Relaxed surfaces of RhPt2 (Cmcm)

Miller indices refer to the conventional cell with roughly a = 3.9 Å, b = 11.7 Å, c = 3.9 Å. A slab's termination, or an adsorbate's site, needn't be the most stable one. Unless it was free, the lattice is the bulk crystal's, which may come from another functional.

A (131) slab (20 Pt and 10 Rh atoms, net moment 18.9 μB), relaxed in r2SCAN+rVV10:
30
Lattice="5.4892 0 0 -1.3582 7.1558 0 0 0 23.3545" pbc="T T F"
Pt 3.459 1.928 7.172
Pt 0.706 1.968 7.199
Pt -0.673 4.341 7.186
Rh 2.099 4.338 7.212
Rh 0.726 6.726 7.225
Pt 3.456 6.693 7.163
Pt 2.084 2.778 9.446
Rh 4.831 2.767 9.444
Pt 0.715 5.114 9.402
Rh 3.464 5.137 9.403
Pt 0.704 0.354 9.451
Pt 3.452 0.386 9.459
Pt 3.448 3.536 11.649
Rh 2.073 1.192 11.696
Pt 4.814 1.201 11.706
Rh 0.699 3.545 11.658
Pt 2.079 5.933 11.662
Pt -0.665 5.96 11.692
Pt 0.689 1.959 13.909
Rh 3.431 1.97 13.911
Pt -0.679 4.351 13.896
Pt 2.069 4.383 13.904
Pt 0.7 6.779 13.953
Rh 3.44 6.756 13.951
Rh 0.674 0.399 16.142
Rh 0.688 5.166 16.129
Pt 3.446 0.396 16.168
Pt 2.067 2.769 16.155
Pt 4.803 2.809 16.182
Pt 3.448 5.2 16.191

A (010) slab (8 Pt and 4 Rh atoms, net moment 6 μB), relaxed in r2SCAN+rVV10 with the first 4 atoms held:
12
Lattice="3.8881 0 0 0 3.8748 0 0 0 24.0986" pbc="T T F"
Pt 0 0.969 11.06
Rh 1.944 2.906 11.076
Pt 0 2.906 13.023
Pt 1.944 0.969 13.059
Pt 0 0.969 7.275
Pt 1.944 2.906 7.253
Rh 1.944 0.969 9.169
Pt 0 2.906 9.178
Rh 0 0.969 15.019
Pt 1.944 2.906 15.023
Pt 1.944 0.969 16.872
Rh 0 2.906 16.884

A (111) slab (16 Pt and 8 Rh atoms, net moment 11.5 μB), relaxed in r2SCAN+rVV10:
24
Lattice="5.4892 0 0 1.377 6.0116 0 0 0 24.1312" pbc="T T F"
Rh 3.457 5.765 7.315
Pt 6.157 5.765 7.308
Pt 4.794 3.595 8.047
Pt 2.077 3.62 8.066
Pt 0.688 1.443 8.832
Rh 3.433 1.447 8.864
Pt 3.431 5.262 9.887
Rh 6.185 5.25 9.877
Pt 2.058 2.957 10.731
Pt 4.806 2.99 10.737
Rh 0.684 0.774 11.628
Pt 3.429 0.767 11.627
Rh 3.428 4.611 12.503
Pt 6.173 4.618 12.504
Pt 2.054 2.428 13.4
Pt 4.795 2.395 13.394
Pt 0.681 0.123 14.244
Rh 3.417 0.135 14.254
Pt 3.424 3.942 15.299
Rh 6.168 3.939 15.267
Pt 2.035 1.765 16.065
Pt 4.807 1.79 16.084
Rh 2.032 5.632 16.816
Pt 4.821 5.631 16.823

A (151) slab (24 Pt and 12 Rh atoms, net moment 19.3 μB), relaxed in r2SCAN+rVV10 with the first 16 atoms held:
36
Lattice="5.4892 0 0 1.3958 9.0187 0 0 0 24.4361" pbc="T T F"
Pt 2.089 8.697 10.141
Pt 4.834 8.674 10.114
Rh 2.07 1.986 10.732
Pt 4.815 1.997 10.745
Rh 0.703 4.278 11.304
Pt 3.447 4.267 11.292
Pt 2.08 6.586 11.895
Pt 4.824 6.609 11.923
Pt 3.457 8.927 12.526
Rh 6.201 8.917 12.514
Pt 0.693 2.179 13.073
Rh 3.438 2.19 13.085
Pt 2.07 4.521 13.704
Pt 4.815 4.498 13.676
Rh 3.447 6.829 14.295
Pt 6.192 6.839 14.307
Rh 2.087 6.268 7.294
Pt 4.813 6.262 7.303
Pt 3.444 8.511 7.728
Rh 6.219 8.495 7.799
Pt 0.696 1.765 8.327
Pt 3.442 1.784 8.352
Rh 4.823 4.048 8.874
Pt 2.076 4.06 8.855
Rh 3.451 6.339 9.548
Pt 6.204 6.311 9.544
Rh 0.681 0.142 14.82
Pt 3.431 0.136 14.809
Pt 2.06 2.439 15.553
Pt 4.812 2.466 15.6
Rh 6.176 4.75 16.04
Pt 3.454 4.747 16.104
Rh 4.816 6.988 16.61
Pt 2.087 6.963 16.652
Pt 2.047 0.228 17.111
Pt 4.815 0.218 17.096

A (131) slab (16 Pt and 8 Rh atoms), relaxed in RPBE:
24
Lattice="5.5774 0 0 -1.4092 7.2584 0 0 0 21.2068" pbc="T T F"
Pt 0.662 2.014 7.198
Pt 3.454 1.997 7.187
Pt -0.74 4.426 7.182
Rh 0.66 6.82 7.249
Pt 3.443 6.813 7.165
Rh 2.061 4.424 7.257
Pt 0.677 0.388 9.485
Pt 3.47 0.389 9.478
Pt 2.07 2.814 9.498
Rh 4.853 2.827 9.497
Pt 0.665 5.207 9.477
Rh 3.454 5.214 9.461
Rh 2.083 1.214 11.746
Pt 4.872 1.222 11.73
Rh 0.685 3.601 11.71
Pt 3.468 3.615 11.709
Pt -0.716 6.04 11.722
Pt 2.067 6.04 11.729
Pt 0.701 2.002 14.025
Rh 3.477 2.004 13.95
Pt -0.702 4.414 14.009
Pt 2.084 4.431 14.019
Pt 0.686 6.874 14.042
Rh 3.468 6.867 13.958

A (131) slab with O added as an adsorbate (1 O, 32 Pt and 16 Rh atoms), relaxed in RPBE with the first 24 atoms held:
49
Lattice="4.1682 7.2584 0 -6.9865 7.2584 0 0 0 21.2068" pbc="T T F"
Pt 0.662 2.014 5.948
Pt -0.74 4.426 5.932
Pt -2.135 6.813 5.915
Pt 3.443 6.813 5.915
Pt -3.532 9.256 5.937
Pt -0.747 9.273 5.948
Pt 2.045 9.256 5.937
Pt -2.15 11.685 5.932
Rh -3.516 4.424 6.007
Rh 2.061 4.424 6.007
Rh -4.917 6.82 5.999
Rh 0.66 6.82 5.999
Rh -0.724 2.827 8.247
Pt -4.912 5.207 8.227
Rh -2.123 5.214 8.211
Pt 0.665 5.207 8.227
Pt -6.31 7.647 8.235
Pt -3.516 7.647 8.228
Pt -0.732 7.647 8.235
Pt 2.061 7.647 8.228
Pt -4.917 10.072 8.248
Rh -2.133 10.086 8.247
Pt 0.66 10.072 8.248
Rh -3.532 12.472 8.211
Pt -0.712 1.209 10.472
Pt -2.113 3.615 10.459
Rh 0.67 3.604 10.455
Pt -3.514 6.05 10.491
Pt 2.061 6.026 10.466
Pt -0.747 6.057 10.497
Rh -4.911 8.476 10.5
Pt -2.132 8.478 10.487
Rh 0.668 8.471 10.489
Pt -3.523 10.847 10.488
Rh -0.729 10.861 10.457
Pt -2.104 13.305 10.505
Rh 3.434 6.86 12.709
Rh 2.059 9.248 12.701
Pt 0.634 2.026 12.754
Pt -3.506 4.392 12.759
Pt -0.726 4.434 12.765
Pt 2.064 4.417 12.773
Rh -2.087 6.849 12.808
Pt 0.681 6.861 12.787
Rh -3.523 9.302 12.809
Pt -0.672 9.269 12.754
Pt -2.145 11.658 12.771
Pt -4.998 6.809 12.884
O -3.475 7.688 13.956

A (131) slab with O added as an adsorbate (1 O, 32 Pt and 16 Rh atoms), relaxed in RPBE with the first 24 atoms held:
49
Lattice="4.1682 7.2584 0 -6.9865 7.2584 0 0 0 21.2068" pbc="T T F"
Pt 0.662 2.014 5.948
Pt -0.74 4.426 5.932
Pt -2.135 6.813 5.915
Pt 3.443 6.813 5.915
Pt -3.532 9.256 5.937
Pt -0.747 9.273 5.948
Pt 2.045 9.256 5.937
Pt -2.15 11.685 5.932
Rh -3.516 4.424 6.007
Rh 2.061 4.424 6.007
Rh -4.917 6.82 5.999
Rh 0.66 6.82 5.999
Rh -0.724 2.827 8.247
Pt -4.912 5.207 8.227
Rh -2.123 5.214 8.211
Pt 0.665 5.207 8.227
Pt -6.31 7.647 8.235
Pt -3.516 7.647 8.228
Pt -0.732 7.647 8.235
Pt 2.061 7.647 8.228
Pt -4.917 10.072 8.248
Rh -2.133 10.086 8.247
Pt 0.66 10.072 8.248
Rh -3.532 12.472 8.211
Pt -0.72 6.039 10.448
Pt -0.707 1.226 10.484
Pt -2.11 3.602 10.48
Rh 0.687 3.599 10.479
Pt -3.511 6.037 10.465
Pt 2.073 6.047 10.492
Rh -4.913 8.495 10.514
Pt -2.118 8.485 10.476
Rh 0.673 8.482 10.506
Pt -3.519 10.881 10.457
Rh -0.73 10.867 10.458
Pt -2.137 13.314 10.492
Pt -0.705 4.464 12.745
Rh -2.11 6.888 12.703
Rh -3.501 9.279 12.703
Pt -3.495 4.432 12.773
Pt 2.094 4.442 12.781
Pt -4.836 6.864 12.777
Pt 0.635 6.871 12.769
Rh 3.462 6.851 12.811
Pt -0.718 9.284 12.773
Rh 2.045 9.288 12.813
Pt -2.112 11.695 12.767
Pt 0.76 2.037 12.888
O -0.78 1.175 13.989

A (131) slab with OH added as an adsorbate (1 H, 1 O, 32 Pt and 16 Rh atoms), relaxed in RPBE with the first 24 atoms held:
50
Lattice="4.1682 7.2584 0 -6.9865 7.2584 0 0 0 21.2068" pbc="T T F"
Pt 0.662 2.014 5.948
Pt -0.74 4.426 5.932
Pt -2.135 6.813 5.915
Pt 3.443 6.813 5.915
Pt -3.532 9.256 5.937
Pt -0.747 9.273 5.948
Pt 2.045 9.256 5.937
Pt -2.15 11.685 5.932
Rh -3.516 4.424 6.007
Rh 2.061 4.424 6.007
Rh -4.917 6.82 5.999
Rh 0.66 6.82 5.999
Rh -0.724 2.827 8.247
Pt -4.912 5.207 8.227
Rh -2.123 5.214 8.211
Pt 0.665 5.207 8.227
Pt -6.31 7.647 8.235
Pt -3.516 7.647 8.228
Pt -0.732 7.647 8.235
Pt 2.061 7.647 8.228
Pt -4.917 10.072 8.248
Rh -2.133 10.086 8.247
Pt 0.66 10.072 8.248
Rh -3.532 12.472 8.211
Rh 0.687 3.612 10.448
Pt -0.731 6.022 10.441
Pt -0.709 1.224 10.482
Pt -2.118 3.576 10.51
Pt -3.517 6.026 10.466
Pt 2.068 6.053 10.487
Rh -4.893 8.477 10.482
Pt -2.114 8.477 10.473
Rh 0.666 8.477 10.501
Pt -3.516 10.884 10.459
Rh -0.737 10.867 10.46
Pt -2.155 13.325 10.521
Pt 0.782 2.051 12.716
Pt 0.604 6.845 12.729
Rh -2.119 6.868 12.698
Rh -3.484 9.284 12.695
Pt -3.493 4.425 12.775
Pt -0.698 4.427 12.757
Pt 2.103 4.46 12.771
Pt -4.85 6.879 12.784
Rh 3.501 6.914 12.804
Pt -0.717 9.276 12.768
Rh 2.109 9.262 12.8
Pt -2.102 11.697 12.766
O 2.798 8.082 14.423
H 2.029 7.629 14.826

A (131) slab with OH added as an adsorbate (1 H, 1 O, 32 Pt and 16 Rh atoms), relaxed in RPBE with the first 24 atoms held:
50
Lattice="4.1682 7.2584 0 -6.9865 7.2584 0 0 0 21.2068" pbc="T T F"
Pt 0.662 2.014 5.948
Pt -0.74 4.426 5.932
Pt -2.135 6.813 5.915
Pt 3.443 6.813 5.915
Pt -3.532 9.256 5.937
Pt -0.747 9.273 5.948
Pt 2.045 9.256 5.937
Pt -2.15 11.685 5.932
Rh -3.516 4.424 6.007
Rh 2.061 4.424 6.007
Rh -4.917 6.82 5.999
Rh 0.66 6.82 5.999
Rh -0.724 2.827 8.247
Pt -4.912 5.207 8.227
Rh -2.123 5.214 8.211
Pt 0.665 5.207 8.227
Pt -6.31 7.647 8.235
Pt -3.516 7.647 8.228
Pt -0.732 7.647 8.235
Pt 2.061 7.647 8.228
Pt -4.917 10.072 8.248
Rh -2.133 10.086 8.247
Pt 0.66 10.072 8.248
Rh -3.532 12.472 8.211
Rh 0.691 3.612 10.448
Pt -2.136 8.477 10.449
Pt -0.738 1.25 10.525
Pt -2.109 3.623 10.462
Pt -3.524 6.002 10.543
Pt -0.715 6.062 10.46
Pt 2.068 6.061 10.479
Rh -4.911 8.475 10.486
Rh 0.668 8.494 10.501
Pt -3.519 10.884 10.453
Rh -0.731 10.867 10.46
Pt -2.138 13.319 10.472
Pt -0.617 4.485 12.705
Rh -2.095 6.92 12.708
Rh 3.478 6.912 12.721
Rh -3.514 9.298 12.695
Pt -0.782 9.266 12.709
Pt 0.735 2.036 12.767
Pt -3.444 4.516 12.84
Pt 2.113 4.472 12.77
Pt -4.895 6.91 12.802
Pt 0.703 6.919 12.795
Rh 2.108 9.328 12.791
Pt -2.115 11.718 12.752
O -2.767 3.202 14.441
H 0.605 10.017 14.799
